Relaxed structures from a DFT study of B on N's site at the coherent twin boundary through the cations on (111) in TiN (Fm-3m)

They can include metastable forms and reference structures, such as a clean host or a free molecule. Learned potentials proposed many of the starting structures, and made any amorphous part.

A guest at one site (BN125Ti126), relaxed in r2SCAN:
252
Lattice="8.9782 0 0 -4.4891 7.7754 0 0 0 34.3876" pbc="T T T"
Ti 1.497 0.864 1.148
Ti 4.489 0.863 1.147
Ti 7.481 0.864 1.148
Ti 2.992 3.456 1.147
Ti 5.987 3.456 1.147
Ti 4.489 6.047 1.148
Ti 0 3.455 1.156
Ti -1.497 6.048 1.156
Ti 1.497 6.048 1.156
N 0 1.725 2.367
N 2.991 1.727 2.366
N 5.987 1.727 2.366
N -1.5 4.318 2.362
N 1.5 4.318 2.362
N 4.489 4.322 2.366
N -2.995 6.913 2.367
N 0 6.916 2.362
N 2.995 6.913 2.367
Ti 0 5.184 3.545
Ti 0 0 3.581
Ti -1.495 2.599 3.578
Ti 1.495 2.599 3.578
Ti 4.489 2.592 3.576
Ti -2.986 5.181 3.578
Ti 2.986 5.181 3.578
Ti -1.491 7.771 3.578
Ti 1.491 7.771 3.578
N 1.502 0.867 4.812
N 4.489 0.866 4.817
N 7.476 0.867 4.812
N 0 3.464 4.809
N 2.994 3.455 4.817
N 5.984 3.455 4.817
N -1.489 6.043 4.809
N 1.489 6.043 4.809
N 4.489 6.041 4.812
Ti 2.995 1.729 6.036
Ti 5.983 1.729 6.036
Ti -1.499 4.318 6.039
Ti 1.499 4.318 6.039
Ti 4.489 4.317 6.036
Ti 0 6.915 6.039
Ti 0 1.716 6.069
Ti -3.003 6.918 6.069
Ti 3.003 6.918 6.069
N 3.016 0.002 7.231
N 5.962 0.002 7.231
N 1.509 2.611 7.231
N 4.489 2.592 7.225
N 7.469 2.611 7.231
N 0 5.184 7.228
N 2.983 5.163 7.231
N 5.996 5.163 7.231
B 0 0 7.302
Ti 1.56 0.901 8.527
Ti 4.489 0.868 8.527
Ti 7.418 0.901 8.527
Ti 0 3.468 8.526
Ti 2.996 3.454 8.527
Ti 5.982 3.454 8.527
Ti -1.486 6.041 8.526
Ti 1.486 6.041 8.526
Ti 4.489 5.974 8.527
N 0 0 9.816
N -1.491 2.607 9.829
N 1.491 2.607 9.829
N 4.489 2.592 9.825
N -2.977 5.181 9.829
N 0 5.184 9.819
N 2.977 5.181 9.829
N -1.486 7.763 9.829
N 1.486 7.763 9.829
Ti 0 1.723 11
Ti 2.993 1.728 11.013
Ti 5.985 1.728 11.013
Ti -1.496 4.32 11.011
Ti 1.496 4.32 11.011
Ti 4.489 4.319 11.013
Ti -2.997 6.914 11
Ti 0 6.912 11.011
Ti 2.997 6.914 11
N 1.496 0.864 12.228
N 4.489 0.865 12.232
N 7.482 0.864 12.228
N 0 3.454 12.233
N 2.993 3.455 12.232
N 5.985 3.455 12.232
N -1.498 6.049 12.233
N 1.498 6.049 12.233
N 4.489 6.048 12.228
Ti 0 0 13.463
Ti 2.992 0 13.468
Ti 5.986 0 13.468
Ti -1.496 2.592 13.468
Ti 1.496 2.592 13.468
Ti 4.489 2.592 13.472
Ti -2.993 5.184 13.468
Ti 0 5.184 13.476
Ti 2.993 5.184 13.468
N 0 1.727 14.682
N 2.993 1.728 14.682
N 5.985 1.728 14.682
N -1.497 4.319 14.683
N 1.497 4.319 14.683
N 4.489 4.32 14.682
N -2.993 6.912 14.682
N 0 6.912 14.683
N 2.993 6.912 14.682
Ti 1.497 0.864 15.898
Ti 4.489 0.863 15.898
Ti 7.481 0.864 15.898
Ti 0 3.456 15.898
Ti 2.992 3.456 15.898
Ti 5.986 3.456 15.898
Ti -1.496 6.047 15.898
Ti 1.496 6.047 15.898
Ti 4.489 6.047 15.898
N 0 0 17.122
N 2.992 0 17.123
N 5.986 0 17.123
N -1.496 2.591 17.123
N 1.496 2.591 17.123
N 4.489 2.592 17.123
N -2.993 5.184 17.123
N 0 5.184 17.123
N 2.993 5.184 17.123
Ti 0 1.728 18.348
Ti 2.993 1.728 18.348
Ti 5.985 1.728 18.348
Ti -1.497 4.319 18.347
Ti 1.497 4.319 18.347
Ti 4.489 4.32 18.348
Ti -2.993 6.911 18.348
Ti 0 6.912 18.347
Ti 2.993 6.911 18.348
N 1.496 0.864 19.563
N 4.489 0.864 19.564
N 7.482 0.864 19.563
N 0 3.456 19.563
N 2.993 3.456 19.564
N 5.986 3.456 19.564
N -1.496 6.047 19.563
N 1.496 6.047 19.563
N 4.489 6.048 19.563
Ti 0 0 20.777
Ti 2.992 0 20.777
Ti 5.986 0 20.777
Ti -1.496 2.592 20.777
Ti 1.496 2.592 20.777
Ti 4.489 2.592 20.777
Ti -2.993 5.184 20.777
Ti 0 5.184 20.778
Ti 2.993 5.184 20.777
N 0 1.728 22.015
N 2.993 1.728 22.015
N 5.986 1.728 22.015
N -1.496 4.32 22.015
N 1.496 4.32 22.015
N 4.489 4.32 22.015
N -2.993 6.911 22.015
N 0 6.911 22.015
N 2.993 6.911 22.015
Ti 1.496 0.864 23.234
Ti 4.489 0.864 23.234
Ti 7.482 0.864 23.234
Ti 0 3.456 23.235
Ti 2.993 3.456 23.234
Ti 5.986 3.456 23.234
Ti -1.496 6.047 23.235
Ti 1.496 6.047 23.235
Ti 4.489 6.048 23.234
N 0 0 24.423
N 2.993 0 24.423
N 5.985 0 24.423
N -1.497 2.592 24.423
N 1.497 2.592 24.423
N 4.489 2.592 24.424
N -2.993 5.183 24.423
N 0 5.184 24.423
N 2.993 5.183 24.423
Ti 0 1.728 25.718
Ti 2.993 1.728 25.718
Ti 5.986 1.728 25.718
Ti -1.496 4.32 25.718
Ti 1.496 4.32 25.718
Ti 4.489 4.32 25.718
Ti -2.993 6.911 25.718
Ti 0 6.911 25.718
Ti 2.993 6.911 25.718
N 0 0 27.011
N 2.993 0 27.012
N 5.986 0 27.012
N -1.496 2.592 27.012
N 1.496 2.592 27.012
N 4.489 2.592 27.011
N -2.993 5.184 27.012
N 0 5.184 27.011
N 2.993 5.184 27.012
Ti 1.496 0.864 28.199
Ti 4.489 0.864 28.198
Ti 7.482 0.864 28.199
Ti 0 3.456 28.199
Ti 2.992 3.456 28.198
Ti 5.986 3.456 28.198
Ti -1.496 6.047 28.199
Ti 1.496 6.047 28.199
Ti 4.489 6.048 28.199
N 0 1.728 29.418
N 2.993 1.728 29.419
N 5.985 1.728 29.419
N -1.497 4.319 29.419
N 1.497 4.319 29.419
N 4.489 4.319 29.419
N -2.993 6.912 29.418
N 0 6.912 29.419
N 2.993 6.912 29.418
Ti 0 0 30.659
Ti -1.495 2.591 30.658
Ti 1.495 2.591 30.658
Ti 4.489 2.592 30.66
Ti -2.992 5.185 30.658
Ti 0 5.184 30.657
Ti 2.992 5.185 30.658
Ti -1.498 7.774 30.658
Ti 1.498 7.774 30.658
N 1.497 0.864 31.871
N 4.489 0.864 31.87
N 7.481 0.864 31.871
N 0 3.456 31.872
N 2.993 3.456 31.87
N 5.985 3.456 31.87
N -1.496 6.047 31.872
N 1.496 6.047 31.872
N 4.489 6.047 31.871
Ti 0 1.726 33.086
Ti 2.994 1.728 33.086
Ti 5.985 1.728 33.086
Ti -1.499 4.318 33.083
Ti 1.499 4.318 33.083
Ti 4.489 4.319 33.086
Ti -2.994 6.912 33.086
Ti 0 6.914 33.083
Ti 2.994 6.912 33.086
N 0 0 34.314
N 2.992 -0.001 34.31
N 5.986 -0.001 34.31
N -1.495 2.592 34.31
N 1.495 2.592 34.31
N 4.489 2.592 34.311
N -2.992 5.184 34.31
N 0 5.184 34.309
N 2.992 5.184 34.31

A guest at one site (BN125Ti126), relaxed in r2SCAN:
252
Lattice="8.9782 0 0 -4.4891 7.7754 0 0 0 34.3876" pbc="T T T"
Ti 1.496 0.864 1.139
Ti 4.493 0.863 1.146
Ti 7.478 0.863 1.146
Ti -0.001 3.46 1.146
Ti 2.994 3.46 1.146
Ti 5.985 3.456 1.142
Ti -1.493 6.044 1.146
Ti 1.496 6.048 1.121
Ti 4.486 6.044 1.146
N -0.006 1.731 2.353
N 2.999 1.731 2.353
N 5.985 1.729 2.365
N -1.497 4.319 2.365
N 1.496 4.331 2.353
N 4.49 4.319 2.365
N -2.993 6.905 2.353
N 0.01 6.906 2.353
N 2.983 6.906 2.353
Ti 1.496 2.596 3.574
Ti 4.494 2.595 3.579
Ti 7.477 2.595 3.579
Ti 0.006 5.187 3.573
Ti 2.987 5.187 3.573
Ti 5.985 5.178 3.579
Ti -1.492 7.773 3.574
Ti 1.496 7.768 3.573
Ti 4.485 7.773 3.574
B 1.496 0.864 4.815
N 4.503 0.864 4.82
N 7.468 0.864 4.82
N -0.007 3.468 4.82
N 3 3.468 4.82
N 5.985 3.456 4.824
N -1.489 6.035 4.82
N 1.496 6.048 4.822
N 4.482 6.035 4.82
Ti 1.496 4.321 6.045
Ti 0.002 6.911 6.045
Ti 2.991 6.911 6.045
Ti -0.001 1.728 6.054
Ti 2.994 1.728 6.054
Ti 5.985 1.733 6.052
Ti -1.501 4.317 6.052
Ti 4.494 4.317 6.052
Ti -2.993 6.91 6.054
N 1.496 2.602 7.246
N 4.502 2.599 7.247
N 7.469 2.599 7.247
N 0.001 5.184 7.234
N 2.992 5.184 7.234
N 5.985 5.169 7.247
N -1.488 7.77 7.246
N 1.496 7.775 7.234
N 4.481 7.77 7.246
Ti 1.496 0.864 8.537
Ti 4.491 0.864 8.532
Ti 7.48 0.864 8.532
Ti -0.001 3.457 8.532
Ti 2.994 3.457 8.532
Ti 5.985 3.456 8.543
Ti -1.496 6.046 8.532
Ti 1.496 6.048 8.531
Ti 4.488 6.046 8.532
N 2.994 -0.001 9.827
N 5.985 0 9.826
N 8.977 -0.001 9.827
N -1.495 2.591 9.83
N 1.496 2.593 9.827
N 4.487 2.591 9.83
N -2.993 5.186 9.83
N 0 5.184 9.826
N 2.992 5.184 9.826
Ti 0.001 1.727 11.015
Ti 2.992 1.727 11.015
Ti 5.985 1.727 11.014
Ti -1.495 4.32 11.014
Ti 1.496 4.318 11.012
Ti 4.488 4.32 11.014
Ti -2.993 6.912 11.015
Ti -0.001 6.912 11.012
Ti 2.994 6.912 11.012
N 1.496 0.864 12.235
N 4.489 0.864 12.234
N 7.481 0.864 12.234
N 0 3.456 12.234
N 2.993 3.456 12.234
N 5.985 3.456 12.233
N -1.496 6.047 12.234
N 1.496 6.048 12.233
N 4.489 6.047 12.234
Ti 0 0 13.472
Ti 2.993 0 13.472
Ti 5.985 0 13.472
Ti -1.496 2.592 13.473
Ti 1.496 2.592 13.472
Ti 4.489 2.592 13.473
Ti -2.993 5.184 13.473
Ti 0 5.184 13.472
Ti 2.993 5.184 13.472
N 0 1.728 14.685
N 2.993 1.728 14.685
N 5.985 1.728 14.685
N -1.496 4.32 14.685
N 1.496 4.32 14.685
N 4.489 4.32 14.685
N -2.993 6.912 14.685
N 0 6.912 14.685
N 2.993 6.912 14.685
Ti 1.496 0.864 15.9
Ti 4.489 0.864 15.9
Ti 7.482 0.864 15.9
Ti 0 3.456 15.9
Ti 2.993 3.456 15.9
Ti 5.985 3.456 15.9
Ti -1.496 6.047 15.9
Ti 1.496 6.048 15.899
Ti 4.489 6.047 15.9
N 0 0 17.124
N 2.993 0 17.124
N 5.985 0 17.125
N -1.496 2.592 17.124
N 1.496 2.592 17.124
N 4.489 2.592 17.124
N -2.993 5.184 17.124
N 0 5.184 17.125
N 2.993 5.184 17.125
Ti 0 1.728 18.349
Ti 2.993 1.728 18.349
Ti 5.985 1.728 18.349
Ti -1.497 4.319 18.349
Ti 1.496 4.32 18.349
Ti 4.489 4.319 18.349
Ti -2.993 6.912 18.349
Ti 0 6.912 18.349
Ti 2.993 6.912 18.349
N 1.496 0.864 19.564
N 4.489 0.864 19.564
N 7.482 0.864 19.564
N 0 3.456 19.564
N 2.993 3.456 19.564
N 5.985 3.456 19.564
N -1.496 6.047 19.564
N 1.496 6.048 19.564
N 4.489 6.047 19.564
Ti 0 0 20.777
Ti 2.993 0 20.777
Ti 5.985 0 20.777
Ti -1.496 2.592 20.777
Ti 1.496 2.592 20.777
Ti 4.489 2.592 20.777
Ti -2.993 5.184 20.777
Ti 0 5.184 20.777
Ti 2.993 5.184 20.777
N 0 1.728 22.015
N 2.993 1.728 22.015
N 5.985 1.728 22.015
N -1.496 4.32 22.015
N 1.496 4.32 22.015
N 4.489 4.32 22.015
N -2.993 6.911 22.015
N 0 6.911 22.015
N 2.993 6.911 22.015
Ti 1.496 0.864 23.234
Ti 4.489 0.864 23.234
Ti 7.482 0.864 23.234
Ti 0 3.456 23.234
Ti 2.993 3.456 23.234
Ti 5.985 3.456 23.234
Ti -1.496 6.048 23.234
Ti 1.496 6.048 23.234
Ti 4.489 6.048 23.234
N 0 0 24.422
N 2.993 0 24.422
N 5.985 0 24.422
N -1.496 2.592 24.422
N 1.496 2.592 24.422
N 4.489 2.592 24.422
N -2.993 5.184 24.422
N 0 5.184 24.422
N 2.993 5.184 24.422
Ti 0 1.728 25.715
Ti 2.993 1.728 25.715
Ti 5.985 1.728 25.716
Ti -1.497 4.319 25.716
Ti 1.496 4.32 25.716
Ti 4.489 4.319 25.716
Ti -2.993 6.911 25.715
Ti 0 6.911 25.716
Ti 2.992 6.911 25.716
N 0 0 27.009
N 2.993 0 27.009
N 5.985 0 27.009
N -1.496 2.592 27.009
N 1.496 2.592 27.009
N 4.489 2.592 27.009
N -2.993 5.183 27.009
N 0 5.183 27.009
N 2.993 5.183 27.009
Ti 1.496 0.864 28.198
Ti 4.489 0.864 28.196
Ti 7.482 0.864 28.196
Ti 0 3.456 28.196
Ti 2.993 3.456 28.196
Ti 5.985 3.456 28.2
Ti -1.496 6.048 28.196
Ti 1.496 6.048 28.196
Ti 4.489 6.048 28.196
N 0 1.728 29.416
N 2.993 1.728 29.416
N 5.985 1.728 29.416
N -1.496 4.32 29.416
N 1.496 4.32 29.416
N 4.489 4.32 29.416
N -2.993 6.911 29.416
N 0 6.912 29.416
N 2.993 6.912 29.416
Ti 0 0 30.654
Ti 2.993 0 30.654
Ti 5.985 0.002 30.654
Ti -1.497 2.592 30.655
Ti 1.496 2.592 30.654
Ti 4.49 2.592 30.655
Ti -2.993 5.183 30.655
Ti -0.002 5.182 30.654
Ti 2.995 5.182 30.654
N 1.496 0.864 31.869
N 4.489 0.863 31.866
N 7.482 0.863 31.866
N 0.001 3.456 31.866
N 2.992 3.456 31.866
N 5.985 3.456 31.867
N -1.496 6.048 31.866
N 1.496 6.048 31.867
N 4.489 6.048 31.866
Ti -0.002 1.729 33.082
Ti 2.995 1.729 33.082
Ti 5.985 1.726 33.081
Ti -1.495 4.32 33.081
Ti 1.496 4.318 33.083
Ti 4.488 4.32 33.081
Ti -2.993 6.909 33.082
Ti -0.001 6.912 33.083
Ti 2.994 6.912 33.083
N 0 0 34.307
N 2.993 0 34.307
N 5.985 0.003 34.303
N -1.496 2.592 34.308
N 1.496 2.592 34.307
N 4.489 2.592 34.308
N -2.993 5.184 34.308
N -0.003 5.182 34.303
N 2.995 5.182 34.303

A guest at one site (BN125Ti126), relaxed in r2SCAN:
252
Lattice="8.9782 0 0 -4.4891 7.7754 0 0 0 34.3876" pbc="T T T"
Ti 1.493 0.862 1.145
Ti 4.492 0.862 1.145
Ti 7.482 0.858 1.146
Ti -0.007 3.46 1.148
Ti 2.993 3.459 1.145
Ti 5.992 3.46 1.148
Ti -1.496 6.04 1.148
Ti 1.501 6.05 1.146
Ti 4.484 6.05 1.146
N -0.013 1.728 2.369
B 2.993 1.728 2.371
N 5.998 1.728 2.369
N -1.496 4.32 2.368
N 1.49 4.331 2.369
N 4.496 4.331 2.369
N -2.999 6.9 2.369
N 0.006 6.9 2.369
N 2.993 6.911 2.366
Ti -1.496 2.599 3.587
Ti 1.493 2.594 3.592
Ti 4.493 2.594 3.592
Ti -2.987 5.18 3.587
Ti -0.006 5.18 3.587
Ti 2.993 5.192 3.585
Ti -1.496 7.771 3.592
Ti 1.504 7.771 3.585
Ti 4.482 7.771 3.585
N 1.489 0.86 4.837
N 4.496 0.86 4.837
N 7.482 0.863 4.825
N -0.012 3.463 4.838
N 2.993 3.464 4.837
N 5.998 3.463 4.838
N -1.496 6.034 4.838
N 1.497 6.048 4.825
N 4.489 6.048 4.825
Ti -0.002 1.727 6.047
Ti 5.988 1.727 6.047
Ti 1.496 4.322 6.047
Ti 4.489 4.322 6.047
Ti -2.995 6.91 6.047
Ti 0.002 6.91 6.047
Ti 2.993 1.728 6.058
Ti -1.496 4.32 6.081
Ti 2.993 6.911 6.051
N 2.993 0.001 7.236
N 5.986 -0.001 7.236
N 8.977 -0.001 7.236
N 1.497 2.591 7.236
N 4.488 2.591 7.236
N 7.482 2.589 7.241
N 0.002 5.185 7.241
N 2.993 5.185 7.236
N 5.983 5.185 7.241
Ti 1.495 0.863 8.531
Ti 4.491 0.863 8.531
Ti 7.482 0.865 8.531
Ti 0.003 3.454 8.53
Ti 2.993 3.458 8.531
Ti 5.982 3.454 8.53
Ti 1.496 6.047 8.531
Ti 4.49 6.047 8.531
Ti -1.496 6.051 8.53
N 0 0 9.824
N 2.993 0.001 9.824
N 5.985 0 9.824
N -1.496 2.593 9.826
N 1.497 2.591 9.824
N 4.488 2.591 9.824
N -2.992 5.183 9.826
N -0.001 5.183 9.826
N 2.993 5.183 9.824
Ti 0 1.727 11.016
Ti 2.993 1.728 11.01
Ti 5.986 1.727 11.016
Ti -1.496 4.32 11.012
Ti 1.497 4.32 11.016
Ti 4.489 4.32 11.016
Ti -2.993 6.912 11.016
Ti 0 6.912 11.016
Ti 2.993 6.911 11.01
N 1.497 0.864 12.232
N 4.488 0.864 12.232
N 7.482 0.864 12.232
N 0 3.456 12.232
N 2.993 3.455 12.232
N 5.986 3.456 12.232
N -1.496 6.047 12.232
N 1.497 6.048 12.232
N 4.489 6.048 12.232
Ti 2.993 0.001 13.469
Ti 5.987 -0.001 13.469
Ti 8.977 -0.001 13.469
Ti -1.496 2.593 13.469
Ti 1.497 2.592 13.469
Ti 4.489 2.592 13.469
Ti -2.992 5.183 13.469
Ti -0.001 5.183 13.469
Ti 2.993 5.185 13.469
N 0 1.728 14.683
N 2.993 1.728 14.684
N 5.985 1.728 14.683
N -1.496 4.32 14.684
N 1.497 4.32 14.683
N 4.489 4.32 14.683
N -2.993 6.912 14.683
N 0 6.912 14.683
N 2.993 6.911 14.684
Ti 1.496 0.864 15.899
Ti 4.489 0.864 15.899
Ti 7.482 0.864 15.899
Ti 0 3.456 15.899
Ti 2.993 3.456 15.899
Ti 5.985 3.456 15.899
Ti -1.496 6.048 15.899
Ti 1.496 6.047 15.899
Ti 4.489 6.047 15.899
N 0 0 17.123
N 2.993 0 17.123
N 5.985 0 17.123
N -1.496 2.592 17.123
N 1.496 2.592 17.123
N 4.489 2.592 17.123
N -2.993 5.184 17.123
N 0 5.184 17.123
N 2.993 5.184 17.123
Ti 0 1.728 18.347
Ti 2.993 1.728 18.346
Ti 5.985 1.728 18.347
Ti -1.496 4.32 18.346
Ti 1.496 4.32 18.347
Ti 4.489 4.32 18.347
Ti -2.993 6.912 18.347
Ti 0 6.912 18.347
Ti 2.993 6.911 18.347
N 1.496 0.864 19.563
N 4.489 0.864 19.563
N 7.482 0.864 19.563
N 0 3.456 19.562
N 2.993 3.456 19.563
N 5.985 3.456 19.562
N -1.496 6.048 19.562
N 1.496 6.047 19.563
N 4.489 6.047 19.563
Ti 0 0 20.776
Ti 2.993 0 20.776
Ti 5.986 0 20.776
Ti -1.496 2.592 20.776
Ti 1.496 2.592 20.776
Ti 4.489 2.592 20.776
Ti -2.993 5.183 20.776
Ti 0 5.183 20.776
Ti 2.993 5.184 20.776
N 0 1.728 22.013
N 2.993 1.728 22.013
N 5.986 1.728 22.013
N -1.496 4.32 22.013
N 1.496 4.32 22.013
N 4.489 4.32 22.013
N -2.993 6.911 22.013
N 0 6.911 22.013
N 2.993 6.911 22.013
Ti 1.497 0.864 23.233
Ti 4.489 0.864 23.233
Ti 7.482 0.864 23.233
Ti 0 3.456 23.232
Ti 2.993 3.455 23.233
Ti 5.986 3.456 23.232
Ti -1.496 6.047 23.232
Ti 1.496 6.047 23.233
Ti 4.489 6.047 23.233
N 0 0 24.421
N 2.993 0 24.421
N 5.986 0 24.421
N -1.496 2.592 24.421
N 1.496 2.592 24.421
N 4.489 2.592 24.421
N -2.993 5.184 24.421
N 0 5.184 24.421
N 2.993 5.184 24.421
Ti 0 1.728 25.714
Ti 2.993 1.728 25.715
Ti 5.985 1.728 25.714
Ti -1.496 4.32 25.715
Ti 1.497 4.319 25.714
Ti 4.489 4.319 25.714
Ti -2.993 6.912 25.714
Ti 0 6.912 25.714
Ti 2.993 6.911 25.716
N 0 0 27.008
N 2.993 0 27.008
N 5.986 0 27.008
N -1.496 2.592 27.007
N 1.496 2.592 27.008
N 4.489 2.592 27.008
N -2.993 5.184 27.007
N 0 5.184 27.007
N 2.993 5.184 27.008
Ti 1.496 0.864 28.195
Ti 4.49 0.864 28.195
Ti 7.482 0.867 28.194
Ti 0 3.456 28.196
Ti 2.993 3.456 28.195
Ti 5.986 3.456 28.196
Ti -1.496 6.047 28.196
Ti 1.494 6.046 28.194
Ti 4.491 6.046 28.194
N 0 1.728 29.413
N 2.993 1.728 29.417
N 5.985 1.728 29.413
N -1.496 4.32 29.414
N 1.497 4.319 29.413
N 4.489 4.319 29.413
N -2.993 6.912 29.413
N 0 6.912 29.413
N 2.993 6.911 29.414
Ti 0.002 0.001 30.656
Ti 5.983 0.001 30.656
Ti 1.494 2.593 30.653
Ti 4.492 2.593 30.653
Ti 7.482 2.59 30.652
Ti 0.002 5.185 30.652
Ti 2.993 5.181 30.656
Ti 5.984 5.185 30.652
Ti -1.496 7.773 30.653
N 1.497 0.864 31.867
N 4.489 0.864 31.867
N 7.482 0.868 31.863
N 0.001 3.455 31.867
N 2.993 3.455 31.867
N 5.985 3.455 31.867
N -1.496 6.048 31.867
N 1.493 6.046 31.863
N 4.492 6.046 31.863
Ti -0.004 1.726 33.083
Ti 2.993 1.728 33.074
Ti 5.99 1.726 33.083
Ti -1.496 4.32 33.079
Ti 1.496 4.324 33.083
Ti 4.49 4.324 33.083
Ti -2.997 6.909 33.083
Ti 0.004 6.909 33.083
Ti 2.993 6.911 33.054
N -1.496 2.592 34.31
N 1.489 2.596 34.299
N 4.496 2.596 34.299
N -2.993 5.183 34.31
N 0 5.183 34.31
N 2.993 5.196 34.298
N -1.496 7.767 34.299
N 1.507 7.769 34.298
N 4.478 7.769 34.298
